Relaxed crystal structures

Sr2CoSbO6 (P-1), relaxed in r2SCAN+rVV10:
{"group": "P-1", "cell": {"a": 5.496, "b": 5.539, "c": 5.556, "alpha": 118.79, "beta": 118.43, "gamma": 91.83}, "sites": [["Sr", "2i", 0.2506, 0.7521, 0.501], ["Co", "1a", 0, 0, 0], ["Sb", "1e", 0.5, 0.5, 0], ["O", "2i", 0.2089, 0.6986, 0.9822], ["O", "2i", 0.2619, 0.2406, 0.5122], ["O", "2i", 0.2823, 0.2107, 0.0078]]}

Sr2CoMoO6 (R-3), relaxed in r2SCAN+rVV10:
{"group": "R-3", "cell": {"a": 5.57, "c": 13.531}, "sites": [["Co", "3a", 0, 0, 0], ["Mo", "3b", 0, 0, 0.5], ["Sr", "6c", 0, 0, 0.2499], ["O", "18f", 0.1328, 0.3446, 0.0854]]}

La2CoFeO6 (R-3), relaxed in r2SCAN+rVV10:
{"group": "R-3", "cell": {"a": 5.469, "c": 13.154}, "sites": [["Co", "3a", 0, 0, 0], ["Fe", "3b", 0, 0, 0.5], ["La", "6c", 0, 0, 0.2492], ["O", "18f", 0.1102, 0.3273, 0.0823]]}

Sr2CoRuO6 (C2/m), relaxed in r2SCAN+rVV10:
{"group": "C2/m", "cell": {"a": 7.527, "b": 7.976, "c": 5.437, "beta": 133.58}, "sites": [["Sr", "4g", 0, 0.2495, 0], ["Co", "2c", 0, 0, 0.5], ["Ru", "2d", 0, 0.5, 0.5], ["O", "4h", 0, 0.2566, 0.5], ["O", "4i", 0.2155, 0, 0.4411], ["O", "4i", 0.2858, 0, 0.0116]]}

La2CuCoO6 (R-3), relaxed in r2SCAN+rVV10:
{"group": "R-3", "cell": {"a": 5.468, "c": 13.045}, "sites": [["Co", "3a", 0, 0, 0], ["Cu", "3b", 0, 0, 0.5], ["La", "6c", 0, 0, 0.2497], ["O", "18f", 0.1048, 0.3255, 0.082]]}

Sr2CoSnO6 (R-3), relaxed in r2SCAN+rVV10:
{"group": "R-3", "cell": {"a": 5.542, "c": 13.34}, "sites": [["Co", "3a", 0, 0, 0], ["Sn", "3b", 0, 0, 0.5], ["Sr", "6c", 0, 0, 0.2488], ["O", "18f", 0.1146, 0.3191, 0.0806]]}

Ca2CoRuO6 (R-3), relaxed in r2SCAN+rVV10:
{"group": "R-3", "cell": {"a": 5.375, "c": 12.752}, "sites": [["Co", "3a", 0, 0, 0], ["Ru", "3b", 0, 0, 0.5], ["Ca", "6c", 0, 0, 0.2477], ["O", "18f", 0.0899, 0.3297, 0.0826]]}

Ca2CoOsO6 (R-3), relaxed in r2SCAN+rVV10:
{"group": "R-3", "cell": {"a": 5.469, "c": 13.035}, "sites": [["Co", "3a", 0, 0, 0], ["Os", "3b", 0, 0, 0.5], ["Ca", "6c", 0, 0, 0.2522], ["O", "18f", 0.0904, 0.3442, 0.0834]]}

NaCo2RuO6 (R-3), relaxed in r2SCAN+rVV10:
{"group": "R-3", "cell": {"a": 4.928, "c": 16.744}, "sites": [["Ru", "3a", 0, 0, 0], ["Na", "3b", 0, 0, 0.5], ["Co", "6c", 0, 0, 0.3307], ["O", "18f", 0.3391, -0.0068, 0.0595]]}

Sr2CoNbO6 (Fm-3m), relaxed in r2SCAN+rVV10:
{"group": "Fm-3m", "cell": {"a": 7.739}, "sites": [["Sr", "8c", 0.25, 0.25, 0.25], ["Co", "4a", 0, 0, 0], ["Nb", "4b", 0.5, 0.5, 0.5], ["O", "24e", 0.2455, 0, 0]]}
